Relaxed structures from a DFT study of Cl on O's site in amorphous In-Ga-Zn oxide (In:Ga:Zn = 5:1:6)

They can include metastable forms and reference structures, such as a clean host or a free molecule. Learned potentials proposed many of the starting structures, and made any amorphous part.

A periodic cell (ClGa6In30O89Zn36, charge +1), relaxed in r2SCAN:
162
Lattice="12.6607 0 0 0 12.6607 0 0 0 12.6607" pbc="T T T"
O 7.72 0.284 0.122
Zn 0.453 7.136 0.054
O 10.016 3.811 0.154
Zn 2.432 2.301 0.254
O 5.688 7.048 0.268
O 2.181 11.966 0.288
O 11.252 7.984 0.486
O 2.808 4.246 0.612
In 3.808 6.094 0.563
Zn 5.487 2.406 0.689
O 6.855 3.699 0.659
In 2.603 9.881 0.661
O 6.917 9.53 0.817
In 6.229 11.514 0.822
In 11.663 0.082 1.308
In 6.851 5.688 1.341
O 11.871 2.3 1.43
O 3.281 7.922 1.429
O 8.632 6.955 1.566
Zn 5.172 8.606 1.601
O 4.466 10.502 1.588
O 11.743 10.528 1.605
Zn 9.695 10.648 1.663
Zn 8.189 0.828 1.935
Ga 10.293 3.232 1.92
O 0.666 6.735 1.964
O 2.353 1.857 2.136
Zn 2.391 12.534 2.237
O 4.81 5.246 2.276
Zn 7.721 8.496 2.348
Zn 11.661 7.865 2.443
O 9.889 12.528 2.354
O 5.332 2.524 2.592
O 8.776 2.497 2.56
Zn 0.099 5.083 2.632
O 2.06 10.082 2.656
O 6.539 12.578 2.676
In 3.424 3.674 2.811
O 0.433 12.622 2.801
O 10.903 4.705 2.861
In 0.446 2.116 3.181
Zn 7.163 3.32 3.174
Zn 9.458 5.961 3.227
In 2.141 7.838 3.214
O 6.005 7.8 3.172
O 8.624 9.995 3.164
O 7.583 5.213 3.279
In 0.22 10.519 3.45
O 1.378 3.974 3.579
Zn 4.085 10.439 3.559
Zn 4.85 6.347 3.886
O 3.533 12.335 3.892
In 5.147 1.043 4.043
O 10.435 7.522 3.962
O 0.244 8.399 3.991
Zn 7.411 11.363 3.999
O 11.172 2.153 4.132
O 2.914 6.012 4.099
In 10.411 0.234 4.467
O 11.091 10.815 4.54
O 3.661 8.721 4.564
O 5.811 10.561 4.742
O 3.894 2.757 4.835
O 8.418 0.102 4.924
O 6.882 2.669 5.032
Zn 5.892 8.644 4.965
In 9.532 9.245 4.991
Zn 10.675 3.773 5.099
Zn 7.649 6.068 5.064
Ga 1.671 5.261 5.227
O 7.793 7.995 5.335
Cl 0.815 0.962 5.438
O 12.425 5.04 5.429
O 9.365 5.186 5.45
In 11.943 7.097 5.548
O 1.281 10.592 5.478
Zn 2.711 12.022 5.628
Zn 5.383 3.715 5.691
O 5.72 5.668 5.655
Ga 7.558 1.281 6.019
O 5.821 0.478 6.098
Zn 2.506 2.33 6.193
O 1.366 7.054 6.248
In 2.471 8.971 6.251
In 12.108 10.71 6.465
Zn 5.542 11.225 6.539
O 2.072 4.137 6.647
O 11.176 8.797 6.552
O 8.597 10.347 6.629
O 10.912 12.447 6.607
O 10.872 2.94 7.042
O 5.554 8.288 7.049
O 3.598 10.749 7.021
O 3.118 0.738 7.107
Zn 7.537 8.827 7.214
Zn 9.422 5.552 7.319
Ga 5.298 6.491 7.27
Zn 11.838 1.183 7.563
Zn 4.916 1.366 7.608
O 5.25 3.34 7.647
In 12.591 4.116 7.574
O 8.326 1.198 7.694
O 11.278 6.032 7.769
In 9.202 11.885 7.9
O 8.712 7.45 8.037
O 0.683 2.189 8.109
O 3.726 6.12 8.134
Zn 3.293 4.25 8.205
Zn 1.669 6.808 8.232
O 2.574 8.558 8.334
O 6.143 10.681 8.308
O 0.505 11.108 8.297
O 8.415 4.302 8.497
In 10.748 8.11 8.544
In 2.56 11.98 8.569
In 9.68 2.627 8.788
Ga 6.608 3.994 8.766
O 6.224 5.845 8.826
In 4.518 9.404 8.777
O 1.099 5.145 9.091
O 10.392 10.136 9.127
O 10.785 0.268 9.213
O 4.88 0.691 9.398
O 0.07 7.845 9.356
Ga 11.739 11.391 9.491
Zn 1.581 2.119 9.738
O 11.298 3.706 9.834
In 7.933 6.733 9.821
O 3.172 3.341 9.878
O 8.333 11.721 9.941
In 6.308 11.994 9.918
In 11.884 5.771 9.987
Zn 4.548 6.549 9.975
O 3.131 10.536 10.042
O 5.528 8.197 10.144
In 1.38 9.305 10.055
O 2.07 0.349 10.317
O 10.207 6.919 10.335
O 6.446 3.221 10.393
Zn 4.726 2.335 10.512
Zn 9.086 10.001 10.684
O 9.233 2.079 10.768
O 12.617 10.776 10.971
O 8.215 8.407 11.143
In 1.936 4.61 11.175
O 3.211 6.239 11.229
In 9.402 0.134 11.473
Zn 3.619 12.374 11.514
O 1.016 2.656 11.588
O 8.043 5.679 11.619
O 5.316 11.43 11.619
Zn 0.759 12.477 11.636
In 8.147 3.585 11.726
In 11.571 2.859 11.777
O 0.13 5.473 11.848
Zn 6.383 8.578 11.831
O 11.568 0.613 11.955
O 1.275 8.808 12.131
O 4.184 1.592 12.261
In 9.525 7.089 12.344
O 9.886 10.82 12.301
Zn 11.764 9.784 12.457

A periodic cell (ClGa6In30O89Zn36, charge +1), relaxed in HSE06:
162
Lattice="12.6607 0 0 0 12.6607 0 0 0 12.6607" pbc="T T T"
Zn 0.463 7.16 0.037
O 7.763 0.209 0.136
O 10.009 3.662 0.156
Zn 2.431 2.327 0.288
O 5.705 6.998 0.285
O 2.188 11.96 0.28
O 11.248 7.998 0.46
In 3.818 6.074 0.59
Zn 5.479 2.434 0.732
O 6.864 3.707 0.659
O 2.777 4.262 0.676
In 2.623 9.879 0.658
O 6.907 9.499 0.79
In 6.235 11.48 0.81
In 11.666 0.09 1.327
In 6.857 5.667 1.373
O 3.29 7.905 1.433
O 11.901 2.281 1.464
O 8.632 6.947 1.551
Zn 5.18 8.579 1.597
O 4.474 10.475 1.583
O 11.74 10.55 1.593
Zn 9.692 10.669 1.653
Zn 8.185 0.813 1.933
Ga 10.303 3.19 1.939
O 0.657 6.74 1.951
O 2.364 1.854 2.167
Zn 2.38 12.526 2.229
O 4.809 5.229 2.304
Zn 7.718 8.487 2.338
Zn 11.663 7.865 2.41
O 9.902 12.532 2.366
O 5.355 2.525 2.635
O 8.779 2.473 2.576
Zn 0.124 5.062 2.581
O 2.047 10.082 2.632
O 6.515 12.565 2.656
In 3.42 3.672 2.837
O 10.919 4.694 2.817
O 0.433 12.619 2.812
In 0.457 2.102 3.207
Zn 7.199 3.312 3.237
Zn 9.483 5.947 3.224
In 2.139 7.844 3.195
O 6.002 7.802 3.19
O 8.62 9.993 3.153
O 7.603 5.214 3.282
In 0.216 10.525 3.437
O 1.368 3.964 3.592
Zn 4.087 10.429 3.554
Zn 4.825 6.358 3.897
O 10.445 7.537 3.938
O 3.525 12.326 3.891
In 5.118 1.026 4.029
O 0.251 8.413 3.954
Zn 7.401 11.367 3.985
O 2.884 6.022 4.09
O 11.179 2.138 4.153
In 10.395 0.231 4.475
O 11.086 10.816 4.533
O 3.636 8.721 4.558
O 5.807 10.568 4.746
O 3.909 2.765 4.841
O 8.405 0.112 4.915
Zn 5.921 8.659 4.975
In 9.537 9.251 4.975
O 6.953 2.749 5.109
Zn 10.684 3.769 5.109
Zn 7.642 6.064 5.062
Ga 1.657 5.269 5.227
O 7.822 7.996 5.323
O 12.414 5.074 5.434
O 9.376 5.191 5.427
Cl 0.812 0.965 5.458
In 11.973 7.135 5.477
O 1.251 10.588 5.465
Zn 2.683 12.03 5.621
Zn 5.397 3.724 5.713
O 5.712 5.695 5.67
Ga 7.558 1.293 6.016
O 5.806 0.52 6.067
Zn 2.515 2.339 6.181
O 1.358 7.071 6.231
In 2.456 8.986 6.235
O 11.196 8.78 6.535
In 12.088 10.711 6.45
Zn 5.51 11.258 6.527
O 2.058 4.142 6.643
O 8.624 10.335 6.639
O 10.903 12.444 6.604
O 3.563 10.77 6.989
O 3.109 0.753 7.129
O 10.852 2.962 7.076
O 5.595 8.309 7.058
Zn 7.593 8.785 7.204
Zn 9.468 5.532 7.289
Ga 5.307 6.521 7.288
Zn 11.804 1.187 7.587
Zn 4.912 1.383 7.62
In 12.595 4.121 7.567
O 8.339 1.19 7.679
O 5.244 3.371 7.666
O 11.297 5.976 7.833
In 9.195 11.886 7.9
O 8.776 7.419 8.023
O 0.643 2.204 8.129
O 3.738 6.141 8.144
Zn 3.264 4.287 8.221
Zn 1.638 6.827 8.223
O 2.578 8.574 8.3
O 6.081 10.746 8.307
O 0.478 11.128 8.267
O 8.405 4.343 8.517
In 10.801 8.083 8.532
In 2.507 11.982 8.547
In 9.644 2.648 8.801
Ga 6.585 4.044 8.782
O 6.248 5.904 8.842
In 4.498 9.441 8.756
O 1.096 5.138 9.092
O 10.396 10.087 9.121
O 10.768 0.22 9.224
O 0.106 7.846 9.343
O 4.944 0.762 9.418
Ga 11.726 11.345 9.478
Zn 1.584 2.132 9.738
In 8.07 6.615 9.786
O 3.154 3.357 9.884
O 11.249 3.675 9.901
O 8.313 11.688 9.925
In 6.298 12.009 9.927
In 11.877 5.722 10
Zn 4.535 6.581 9.985
O 3.101 10.564 9.993
In 1.405 9.296 10.055
O 5.368 8.278 10.202
O 2.062 0.358 10.301
O 10.262 6.94 10.348
O 6.423 3.315 10.419
Zn 4.731 2.384 10.526
O 9.109 2.019 10.711
Zn 9.058 9.965 10.652
O 12.622 10.752 10.953
O 8.194 8.348 11.08
In 1.934 4.61 11.188
O 3.245 6.178 11.266
In 9.399 0.108 11.442
Zn 3.615 12.438 11.515
O 1.023 2.667 11.605
O 8.146 5.636 11.601
O 5.305 11.498 11.629
Zn 0.765 12.444 11.618
In 8.15 3.554 11.735
In 11.599 2.818 11.8
O 0.145 5.486 11.842
Zn 6.383 8.509 11.806
O 11.561 0.595 11.975
O 1.345 8.8 12.108
O 4.181 1.646 12.278
In 9.515 7.119 12.337
O 9.872 10.791 12.268
Zn 11.718 9.809 12.439
